Relaxed structures from a DFT study of Zn substituting for Al at the (112)[1-10] symmetric tilt grain boundary in θ-CuAl2

They can include metastable forms and reference structures, such as a clean host or a free molecule. Learned potentials proposed many of the starting structures, and made any amorphous part.

A slab (Al91Cu46Zn), relaxed in r2SCAN with the first 26 atoms held:
138
Lattice="8.4873 4.8752 0 0 9.7504 0 0 0 36.73" pbc="T T F"
Al 4.653 9.861 16.33
Cu 5.326 12.283 16.344
Cu 1.134 2.365 16.442
Cu 1.128 7.278 16.404
Cu 5.34 7.372 16.353
Al 7.498 8.501 16.944
Al 7.402 13.268 17.236
Al 3.289 3.054 17.622
Al 3.202 7.982 17.62
Al 0.022 5.878 18.091
Al 8.321 5.877 18.073
Cu 2.542 5.522 18.235
Cu 2.274 10.495 18.33
Al 5.314 6.227 18.544
Cu 5.461 8.673 18.502
Al 5.428 11.358 18.605
Al 1.071 3.484 19.176
Al 1.094 8.432 19.334
Cu 7.394 7.242 19.864
Cu 7.496 12.094 19.878
Cu 3.29 2.313 19.969
Cu 3.291 7.186 19.957
Al 6.75 4.679 20.083
Al 3.899 9.619 20.14
Al 6.899 9.654 20.135
Al 3.986 4.658 20.159
Al 3.205 8.314 6.544
Al 3.2 3.479 6.977
Cu 3.199 6.041 7.179
Al 7.556 6.229 7.544
Al 7.324 11.101 7.538
Al 1.128 4.961 7.66
Al 5.259 4.967 7.692
Cu 1.133 7.434 7.792
Cu 5.27 7.442 7.807
Cu 1.137 2.538 7.921
Cu 5.264 12.293 7.932
Al 1.751 9.944 7.957
Al 4.642 9.948 7.977
Al 7.391 8.647 8.604
Al 7.491 13.518 8.595
Al 3.203 7.391 9.35
Al 3.204 2.399 9.471
Cu 1.094 3.788 10.006
Cu 5.312 3.794 10.026
Al 0.334 6.22 10.023
Al 6.064 6.236 10.046
Cu 1.068 8.614 10.011
Cu 5.325 8.625 10.041
Al 0.315 1.346 10.064
Al 6.085 11.108 10.081
Al 3.201 5.055 10.682
Al 3.194 9.831 10.71
Al 7.441 8.579 11.436
Al 7.438 13.451 11.435
Al 1.839 2.513 12.097
Cu 1.075 4.946 12.103
Cu 5.318 4.961 12.131
Al 1.841 7.388 12.088
Al 4.542 7.403 12.113
Cu 1.065 9.82 12.106
Cu 5.322 9.84 12.146
Al 4.559 12.283 12.12
Al 7.44 6.227 12.747
Al 7.441 11.098 12.753
Al 3.196 4.883 13.524
Al 3.191 9.727 13.519
Cu 1.066 1.268 14.182
Al 0.256 3.645 14.151
Al 6.098 3.705 14.211
Cu 1.06 6.144 14.175
Cu 5.325 6.172 14.213
Al 0.272 8.526 14.165
Al 6.087 8.587 14.227
Cu 5.315 11.037 14.229
Al 3.188 2.526 14.851
Al 3.193 7.405 14.862
Al 7.442 5.953 15.543
Al 7.452 10.952 15.559
Al 1.781 4.774 16.07
Al 1.818 9.681 16.084
Al 4.601 4.946 16.242
Al 1.141 1.106 20.707
Al 1.182 5.895 20.696
Al 5.376 7.292 21.396
Al 5.402 12.124 21.387
Cu 7.508 6.04 22.044
Al 2.46 3.543 22.135
Cu 3.274 6.017 22.138
Al 2.485 8.417 22.134
Al 8.299 8.426 22.095
Cu 7.549 10.928 22.098
Al 8.309 13.328 22.07
Cu 3.267 10.903 22.151
Al 5.392 4.734 22.732
Al 5.398 9.609 22.748
Al 1.135 1.235 23.542
Al 1.151 6.11 23.555
Cu 7.522 4.843 24.133
Al 6.733 12.145 24.149
Al 4.003 2.4 24.246
Cu 3.236 4.816 24.218
Al 4.01 7.272 24.248
Al 6.746 7.268 24.165
Cu 3.241 9.694 24.214
Cu 7.528 9.706 24.17
Al 1.143 3.564 24.914
Al 1.148 8.456 24.905
Al 5.353 4.929 25.474
Al 5.35 9.808 25.486
Cu 7.502 13.349 26.198
Al 8.344 6.1 26.254
Cu 7.51 8.47 26.256
Al 8.336 10.99 26.258
Cu 3.227 3.64 26.356
Al 2.524 6.101 26.355
Cu 3.241 8.516 26.352
Al 2.537 10.969 26.351
Al 5.313 7.306 27.005
Al 5.303 12.172 26.994
Al 1.064 3.618 27.791
Al 6.433 4.982 27.836
Al 1.057 8.537 27.765
Al 6.445 9.898 27.852
Cu 7.369 7.277 28.524
Cu 7.365 12.261 28.514
Cu 3.273 2.392 28.598
Al 3.467 4.828 28.604
Cu 3.269 7.267 28.592
Al 3.479 9.705 28.606
Al 1.017 6.106 28.91
Al 1.054 1.215 28.974
Cu 5.377 3.716 29.635
Cu 5.393 8.595 29.607
Al 5.355 6.229 29.948
Zn 7.747 9.388 30.006
Al 5.374 11.093 29.963
Al 7.657 4.609 30.148

A slab (Al91Cu46Zn), relaxed in r2SCAN with the first 26 atoms held:
138
Lattice="8.4873 4.8752 0 0 9.7504 0 0 0 36.73" pbc="T T F"
Al 4.653 9.861 16.33
Cu 5.326 12.283 16.344
Cu 1.134 2.365 16.442
Cu 1.128 7.278 16.404
Cu 5.34 7.372 16.353
Al 7.498 8.501 16.944
Al 7.402 13.268 17.236
Al 3.289 3.054 17.622
Al 3.202 7.982 17.62
Al 0.022 5.878 18.091
Al 8.321 5.877 18.073
Cu 2.542 5.522 18.235
Cu 2.274 10.495 18.33
Al 5.314 6.227 18.544
Cu 5.461 8.673 18.502
Al 5.428 11.358 18.605
Al 1.071 3.484 19.176
Al 1.094 8.432 19.334
Cu 7.394 7.242 19.864
Cu 7.496 12.094 19.878
Cu 3.29 2.313 19.969
Cu 3.291 7.186 19.957
Al 6.75 4.679 20.083
Al 3.899 9.619 20.14
Al 6.899 9.654 20.135
Al 3.986 4.658 20.159
Al 3.205 8.316 6.544
Al 3.199 3.482 6.975
Cu 3.198 6.044 7.181
Al 7.554 6.231 7.545
Al 7.322 11.104 7.536
Al 1.127 4.963 7.656
Al 5.258 4.969 7.692
Cu 1.132 7.437 7.79
Cu 5.269 7.444 7.806
Cu 1.136 2.54 7.919
Cu 5.263 12.296 7.929
Al 1.748 9.946 7.955
Al 4.641 9.951 7.975
Al 7.39 8.65 8.604
Al 7.49 13.519 8.594
Al 3.202 7.396 9.349
Al 3.204 2.401 9.469
Cu 1.094 3.791 10.003
Cu 5.312 3.796 10.025
Al 0.333 6.222 10.02
Al 6.065 6.239 10.045
Cu 1.067 8.617 10.009
Cu 5.324 8.628 10.039
Al 0.315 1.349 10.063
Al 6.084 11.11 10.079
Al 3.201 5.058 10.679
Al 3.194 9.834 10.71
Al 7.44 8.581 11.435
Al 7.438 13.453 11.436
Al 1.838 2.515 12.095
Cu 1.076 4.947 12.1
Cu 5.317 4.963 12.13
Al 1.842 7.39 12.086
Al 4.542 7.406 12.112
Cu 1.064 9.822 12.105
Cu 5.321 9.842 12.145
Al 4.558 12.285 12.119
Al 7.44 6.229 12.747
Al 7.44 11.098 12.754
Al 3.196 4.883 13.524
Al 3.191 9.728 13.518
Al 0.257 3.647 14.149
Cu 1.065 1.269 14.181
Al 6.098 3.705 14.209
Cu 1.06 6.146 14.174
Cu 5.325 6.173 14.213
Al 0.271 8.527 14.163
Al 6.087 8.588 14.225
Cu 5.314 11.038 14.23
Al 3.187 2.527 14.852
Al 3.193 7.406 14.863
Al 7.442 5.949 15.544
Al 7.452 10.948 15.558
Al 1.778 4.774 16.071
Al 1.817 9.681 16.083
Al 4.597 4.947 16.238
Al 1.14 1.103 20.707
Al 1.177 5.898 20.695
Al 5.372 7.304 21.389
Al 5.403 12.12 21.381
Cu 7.498 6.053 22.037
Al 2.462 3.538 22.132
Cu 3.272 6.017 22.127
Al 2.502 8.416 22.133
Al 8.293 8.429 22.112
Cu 3.271 10.896 22.147
Cu 7.542 10.916 22.117
Al 8.318 13.326 22.054
Al 5.384 4.738 22.736
Al 5.406 9.607 22.796
Al 1.147 1.234 23.528
Al 1.152 6.073 23.544
Cu 7.519 4.849 24.089
Al 6.709 12.128 24.138
Al 3.999 2.386 24.232
Cu 3.248 4.811 24.198
Al 4.035 7.26 24.237
Al 6.761 7.269 24.212
Cu 3.293 9.691 24.221
Cu 7.526 9.687 24.21
Al 1.174 8.447 24.771
Al 1.14 3.567 24.917
Al 5.365 4.911 25.519
Al 5.416 9.761 25.646
Cu 7.511 13.334 26.106
Al 8.371 6.102 26.191
Cu 3.242 3.619 26.311
Al 2.527 6.104 26.306
Al 2.588 10.929 26.34
Al 8.269 10.976 26.287
Cu 3.321 8.487 26.357
Cu 7.52 8.504 26.359
Al 5.404 12.171 26.923
Al 5.383 7.212 27.005
Al 1.073 8.553 27.456
Al 1.185 3.55 27.809
Al 6.675 4.893 27.896
Cu 3.348 2.353 28.531
Al 3.659 4.814 28.451
Cu 7.459 7.176 28.52
Cu 7.494 12.252 28.515
Al 3.391 9.654 28.649
Al 7.423 9.688 28.595
Cu 3.365 7.238 28.696
Al 1.198 6.11 28.833
Al 1.056 1.115 28.94
Cu 5.446 8.542 29.346
Cu 5.431 3.674 29.608
Al 5.424 11.066 29.563
Al 5.487 6.178 29.907
Zn 1.421 8.446 30.029
Al 7.604 4.47 30.403

A slab (Al91Cu46Zn), relaxed in r2SCAN with the first 26 atoms held:
138
Lattice="8.4873 4.8752 0 0 9.7504 0 0 0 36.73" pbc="T T F"
Al 4.653 9.861 16.33
Cu 5.326 12.283 16.344
Cu 1.134 2.365 16.442
Cu 1.128 7.278 16.404
Cu 5.34 7.372 16.353
Al 7.498 8.501 16.944
Al 7.402 13.268 17.236
Al 3.289 3.054 17.622
Al 3.202 7.982 17.62
Al 0.022 5.878 18.091
Al 8.321 5.877 18.073
Cu 2.542 5.522 18.235
Cu 2.274 10.495 18.33
Al 5.314 6.227 18.544
Cu 5.461 8.673 18.502
Al 5.428 11.358 18.605
Al 1.071 3.484 19.176
Al 1.094 8.432 19.334
Cu 7.394 7.242 19.864
Cu 7.496 12.094 19.878
Cu 3.29 2.313 19.969
Cu 3.291 7.186 19.957
Al 6.75 4.679 20.083
Al 3.899 9.619 20.14
Al 6.899 9.654 20.135
Al 3.986 4.658 20.159
Al 3.209 8.314 6.539
Al 3.204 3.48 6.977
Cu 3.202 6.042 7.182
Al 7.559 6.229 7.541
Al 7.326 11.101 7.541
Al 1.131 4.961 7.659
Al 5.262 4.968 7.692
Cu 1.136 7.435 7.792
Cu 5.273 7.442 7.806
Cu 1.141 2.537 7.919
Cu 5.267 12.293 7.931
Al 1.754 9.944 7.954
Al 4.644 9.947 7.977
Al 7.394 8.646 8.604
Al 7.493 13.519 8.595
Al 3.207 7.395 9.348
Al 3.207 2.398 9.47
Cu 1.096 3.788 10.004
Cu 5.314 3.795 10.025
Al 0.335 6.22 10.022
Al 6.067 6.237 10.046
Cu 1.07 8.615 10.01
Cu 5.328 8.625 10.042
Al 0.318 1.346 10.062
Al 6.086 11.108 10.081
Al 3.203 5.056 10.679
Al 3.197 9.831 10.711
Al 7.444 8.579 11.436
Al 7.439 13.453 11.435
Al 1.84 2.513 12.096
Cu 1.078 4.946 12.102
Cu 5.318 4.962 12.131
Al 1.845 7.389 12.087
Al 4.544 7.404 12.113
Cu 1.066 9.82 12.105
Cu 5.325 9.84 12.148
Al 4.559 12.284 12.12
Al 7.442 6.227 12.746
Al 7.443 11.099 12.753
Al 3.198 4.88 13.525
Al 3.193 9.727 13.518
Al 0.258 3.644 14.149
Cu 1.068 1.268 14.181
Al 6.098 3.705 14.21
Cu 1.061 6.145 14.174
Cu 5.326 6.172 14.213
Al 0.273 8.526 14.164
Al 6.089 8.586 14.228
Cu 5.317 11.037 14.231
Al 3.189 2.525 14.852
Al 3.193 7.406 14.864
Al 7.443 5.953 15.543
Al 7.454 10.953 15.559
Al 1.781 4.774 16.07
Al 1.817 9.681 16.084
Al 4.599 4.946 16.239
Al 1.143 1.104 20.705
Al 1.176 5.893 20.7
Al 5.38 7.302 21.391
Al 5.4 12.117 21.383
Cu 7.509 6.042 22.039
Al 2.461 3.537 22.116
Cu 3.277 6.024 22.119
Al 2.493 8.42 22.145
Al 8.287 8.428 22.105
Cu 7.539 10.92 22.112
Al 8.313 13.322 22.068
Cu 3.27 10.893 22.156
Al 5.397 4.738 22.717
Al 5.397 9.604 22.801
Al 1.143 1.213 23.538
Al 1.147 6.106 23.549
Cu 7.529 4.83 24.12
Al 4.021 2.388 24.227
Cu 3.238 4.816 24.174
Al 4.009 7.265 24.242
Al 6.751 7.262 24.183
Cu 3.285 9.694 24.24
Cu 7.501 9.703 24.204
Al 6.749 12.136 24.162
Al 1.115 3.569 24.82
Al 1.182 8.451 24.876
Al 5.365 4.882 25.453
Al 5.385 9.81 25.683
Al 8.368 6.097 26.212
Cu 7.57 13.325 26.184
Cu 3.251 3.63 26.281
Al 2.452 6.08 26.291
Cu 7.437 8.487 26.318
Al 8.206 10.926 26.344
Cu 3.262 8.508 26.373
Al 2.591 10.952 26.366
Al 5.339 7.212 26.909
Al 5.351 12.201 26.946
Al 1.11 3.522 27.507
Al 6.51 4.935 27.804
Al 1.054 8.554 27.754
Al 3.484 4.789 28.527
Cu 3.29 7.217 28.513
Cu 7.409 7.164 28.512
Cu 7.448 12.233 28.534
Cu 3.212 2.394 28.644
Al 7.408 9.626 28.715
Al 3.309 9.661 28.712
Al 1.138 6.109 28.924
Al 1.038 1.197 29.158
Cu 5.346 8.481 29.233
Zn 5.365 10.983 29.363
Cu 5.383 3.649 29.517
Al 5.362 6.167 29.86
Al 1.261 3.687 30.159
Al 7.598 4.56 30.192

A slab (Al91Cu46Zn), relaxed in r2SCAN with the first 26 atoms held:
138
Lattice="8.4873 4.8752 0 0 9.7504 0 0 0 36.73" pbc="T T F"
Al 4.653 9.861 16.33
Cu 5.326 12.283 16.344
Cu 1.134 2.365 16.442
Cu 1.128 7.278 16.404
Cu 5.34 7.372 16.353
Al 7.498 8.501 16.944
Al 7.402 13.268 17.236
Al 3.289 3.054 17.622
Al 3.202 7.982 17.62
Al 0.022 5.878 18.091
Al 8.321 5.877 18.073
Cu 2.542 5.522 18.235
Cu 2.274 10.495 18.33
Al 5.314 6.227 18.544
Cu 5.461 8.673 18.502
Al 5.428 11.358 18.605
Al 1.071 3.484 19.176
Al 1.094 8.432 19.334
Cu 7.394 7.242 19.864
Cu 7.496 12.094 19.878
Cu 3.29 2.313 19.969
Cu 3.291 7.186 19.957
Al 6.75 4.679 20.083
Al 3.899 9.619 20.14
Al 6.899 9.654 20.135
Al 3.986 4.658 20.159
Zn 3.198 8.356 6.819
Al 3.196 3.492 7.003
Cu 3.192 6.036 7.256
Al 7.547 6.242 7.543
Al 7.319 11.112 7.539
Al 1.109 4.961 7.644
Al 5.265 4.969 7.688
Cu 1.113 7.412 7.837
Cu 1.125 2.55 7.92
Cu 5.279 7.421 7.858
Al 1.652 9.95 7.912
Al 4.716 9.958 7.948
Cu 5.267 12.306 7.935
Al 7.377 8.658 8.611
Al 7.499 13.527 8.6
Al 3.202 2.386 9.463
Al 3.2 7.321 9.451
Cu 1.082 3.783 10.006
Cu 5.324 3.789 10.031
Al 0.321 6.216 10.032
Cu 1.082 8.614 10.017
Al 0.322 1.343 10.071
Al 6.075 6.233 10.061
Cu 5.31 8.624 10.051
Al 6.078 11.106 10.092
Al 3.201 4.984 10.717
Al 3.193 9.84 10.699
Al 7.433 8.574 11.441
Al 7.445 13.447 11.441
Al 1.84 2.51 12.101
Cu 1.067 4.937 12.107
Cu 5.323 4.953 12.138
Al 1.83 7.381 12.099
Al 4.55 7.397 12.127
Cu 1.07 9.818 12.109
Al 4.556 12.281 12.125
Cu 5.315 9.838 12.152
Al 7.442 6.224 12.752
Al 7.438 11.095 12.756
Al 3.196 4.87 13.535
Al 3.191 9.745 13.527
Cu 1.064 1.266 14.184
Al 0.255 3.641 14.154
Al 6.101 3.701 14.215
Cu 1.06 6.143 14.175
Cu 5.323 6.17 14.214
Al 0.27 8.527 14.168
Al 6.089 8.587 14.23
Cu 5.317 11.036 14.233
Al 3.188 2.523 14.859
Al 3.193 7.41 14.856
Al 7.441 5.951 15.545
Al 7.452 10.952 15.561
Al 1.779 4.773 16.072
Al 1.82 9.681 16.085
Al 4.6 4.946 16.242
Al 1.144 1.106 20.708
Al 1.185 5.894 20.693
Al 5.377 7.289 21.395
Al 5.403 12.126 21.385
Cu 7.509 6.039 22.042
Al 2.464 3.541 22.135
Cu 3.275 6.016 22.136
Al 2.487 8.416 22.136
Al 8.302 8.424 22.089
Cu 7.55 10.93 22.091
Al 8.312 13.327 22.069
Cu 3.271 10.902 22.158
Al 5.394 4.734 22.739
Al 5.397 9.607 22.739
Al 1.135 1.231 23.541
Al 1.153 6.109 23.551
Cu 7.523 4.835 24.133
Cu 3.243 4.812 24.216
Al 6.74 7.263 24.15
Cu 3.243 9.69 24.221
Cu 7.526 9.707 24.15
Al 6.741 12.142 24.151
Al 4.001 2.394 24.256
Al 4.001 7.268 24.251
Al 1.144 3.571 24.908
Al 1.146 8.45 24.907
Al 5.359 4.92 25.486
Al 5.358 9.794 25.485
Al 8.348 6.106 26.235
Cu 7.5 8.461 26.22
Al 8.345 10.981 26.244
Cu 7.503 13.341 26.211
Al 2.527 6.095 26.35
Cu 3.227 3.639 26.36
Cu 3.232 8.514 26.36
Al 2.53 10.969 26.355
Al 5.307 7.293 26.99
Al 5.306 12.174 26.99
Al 1.039 3.645 27.782
Al 6.476 5.005 27.848
Al 1.039 8.519 27.778
Al 6.462 9.879 27.848
Cu 7.355 7.358 28.541
Cu 7.355 12.229 28.537
Cu 3.257 2.39 28.595
Al 3.435 4.829 28.608
Cu 3.256 7.265 28.592
Al 3.428 9.703 28.619
Al 1.004 1.22 28.951
Al 1.008 6.096 28.953
Cu 5.363 3.727 29.607
Cu 5.361 8.603 29.614
Al 5.339 6.231 29.932
Al 5.334 11.108 29.938
Al 7.639 4.585 30.188
Al 7.634 9.479 30.189

A slab (Al91Cu46Zn), relaxed in r2SCAN with the first 26 atoms held:
138
Lattice="8.4873 4.8752 0 0 9.7504 0 0 0 36.73" pbc="T T F"
Al 4.653 9.861 16.33
Cu 5.326 12.283 16.344
Cu 1.134 2.365 16.442
Cu 1.128 7.278 16.404
Cu 5.34 7.372 16.353
Al 7.498 8.501 16.944
Al 7.402 13.268 17.236
Al 3.289 3.054 17.622
Al 3.202 7.982 17.62
Al 0.022 5.878 18.091
Al 8.321 5.877 18.073
Cu 2.542 5.522 18.235
Cu 2.274 10.495 18.33
Al 5.314 6.227 18.544
Cu 5.461 8.673 18.502
Al 5.428 11.358 18.605
Al 1.071 3.484 19.176
Al 1.094 8.432 19.334
Cu 7.394 7.242 19.864
Cu 7.496 12.094 19.878
Cu 3.29 2.313 19.969
Cu 3.291 7.186 19.957
Al 6.75 4.679 20.083
Al 3.899 9.619 20.14
Al 6.899 9.654 20.135
Al 3.986 4.658 20.159
Al 3.203 8.307 6.563
Al 3.133 3.545 7.059
Cu 3.158 6.046 7.25
Zn 1.031 4.956 7.549
Al 7.544 6.235 7.546
Al 7.325 11.117 7.526
Al 5.252 4.976 7.682
Cu 5.262 7.447 7.818
Cu 1.121 7.45 7.793
Cu 1.116 2.529 7.946
Cu 5.248 12.304 7.936
Al 1.749 9.951 7.96
Al 4.65 9.955 7.971
Al 7.408 8.665 8.602
Al 7.479 13.523 8.601
Al 3.193 7.413 9.369
Al 3.201 2.383 9.483
Cu 1.102 3.775 10.019
Cu 5.311 3.796 10.031
Al 0.353 6.21 9.987
Al 6.056 6.237 10.046
Cu 1.058 8.62 10.013
Cu 5.334 8.633 10.038
Al 0.307 1.346 10.072
Al 6.095 11.114 10.08
Al 3.202 5.058 10.677
Al 3.192 9.83 10.72
Al 7.444 8.584 11.435
Al 7.436 13.454 11.44
Al 1.84 2.511 12.107
Cu 1.076 4.951 12.097
Cu 5.312 4.964 12.133
Al 1.834 7.39 12.087
Al 4.536 7.407 12.111
Cu 1.062 9.821 12.112
Cu 5.323 9.841 12.148
Al 4.56 12.283 12.123
Al 7.438 6.23 12.749
Al 7.44 11.101 12.752
Al 3.194 4.886 13.524
Al 3.191 9.728 13.521
Al 0.258 3.647 14.149
Cu 1.064 1.268 14.186
Al 6.098 3.706 14.21
Cu 1.059 6.144 14.174
Cu 5.323 6.174 14.213
Al 0.27 8.526 14.166
Al 6.088 8.588 14.226
Cu 5.315 11.037 14.231
Al 3.187 2.527 14.851
Al 3.191 7.406 14.864
Al 7.44 5.95 15.545
Al 7.452 10.951 15.559
Al 1.78 4.775 16.071
Al 1.817 9.68 16.086
Al 4.599 4.947 16.242
Al 1.143 1.103 20.708
Al 1.185 5.896 20.693
Al 5.377 7.289 21.394
Al 5.403 12.125 21.387
Cu 7.509 6.038 22.043
Al 2.465 3.541 22.136
Cu 3.275 6.015 22.137
Al 2.488 8.416 22.136
Al 8.302 8.424 22.087
Cu 7.551 10.93 22.091
Al 8.313 13.327 22.069
Cu 3.271 10.902 22.158
Al 5.394 4.734 22.74
Al 5.397 9.606 22.74
Al 1.135 1.229 23.541
Al 1.154 6.109 23.552
Cu 7.524 4.835 24.133
Cu 7.527 9.706 24.15
Cu 3.244 4.811 24.217
Al 6.74 7.262 24.15
Cu 3.244 9.69 24.222
Al 6.742 12.141 24.15
Al 4.002 2.394 24.256
Al 4.001 7.267 24.252
Al 1.145 3.57 24.908
Al 1.147 8.45 24.907
Al 5.359 4.919 25.487
Al 5.36 9.793 25.486
Al 8.348 6.105 26.235
Cu 7.502 8.46 26.219
Al 8.346 10.98 26.244
Cu 7.503 13.34 26.21
Cu 3.228 3.637 26.36
Al 2.527 6.094 26.351
Cu 3.233 8.513 26.361
Al 2.531 10.968 26.356
Al 5.308 7.292 26.992
Al 5.308 12.172 26.99
Al 1.04 3.643 27.783
Al 6.478 5.002 27.848
Al 1.04 8.517 27.777
Al 6.467 9.877 27.85
Cu 7.356 7.355 28.541
Cu 7.356 12.229 28.537
Cu 3.259 2.388 28.595
Al 3.435 4.828 28.609
Cu 3.257 7.263 28.593
Al 3.43 9.701 28.62
Al 1.005 1.217 28.952
Al 1.007 6.095 28.955
Cu 5.364 3.725 29.608
Cu 5.362 8.601 29.613
Al 5.34 6.229 29.932
Al 5.338 11.105 29.939
Al 7.64 4.582 30.19
Al 7.635 9.473 30.192
